Relaxed crystal structures

BaSrTe2 (R-3m), relaxed in PBE:
{"group": "R-3m", "cell": {"a": 4.873, "c": 23.879}, "sites": [["Ba", "3a", 0, 0, 0], ["Sr", "3b", 0, 0, 0.5], ["Te", "6c", 0, 0, 0.2459]]}

BaCaTe2 (R-3m), relaxed in PBE:
{"group": "R-3m", "cell": {"a": 4.754, "c": 23.345}, "sites": [["Ba", "3a", 0, 0, 0], ["Ca", "3b", 0, 0, 0.5], ["Te", "6c", 0, 0, 0.2416]]}

BaMgTe2 (R-3m), relaxed in PBE:
{"group": "R-3m", "cell": {"a": 4.601, "c": 22.68}, "sites": [["Ba", "3a", 0, 0, 0], ["Mg", "3b", 0, 0, 0.5], ["Te", "6c", 0, 0, 0.2355]]}

BaEuTe2 (R-3m), relaxed in PBE:
{"group": "R-3m", "cell": {"a": 4.803, "c": 23.671}, "sites": [["Ba", "3a", 0, 0, 0], ["Eu", "3b", 0, 0, 0.5], ["Te", "6c", 0, 0, 0.2437]]}

La2GeTe (R-3m), relaxed in PBE:
{"group": "R-3m", "cell": {"a": 4.498, "c": 22.474}, "sites": [["Te", "3a", 0, 0, 0], ["Ge", "3b", 0, 0, 0.5], ["La", "6c", 0, 0, 0.2417]]}

NaNdTe2 (R-3m), relaxed in PBE:
{"group": "R-3m", "cell": {"a": 4.549, "c": 22.712}, "sites": [["Na", "3a", 0, 0, 0], ["Nd", "3b", 0, 0, 0.5], ["Te", "6c", 0, 0, 0.2464]]}
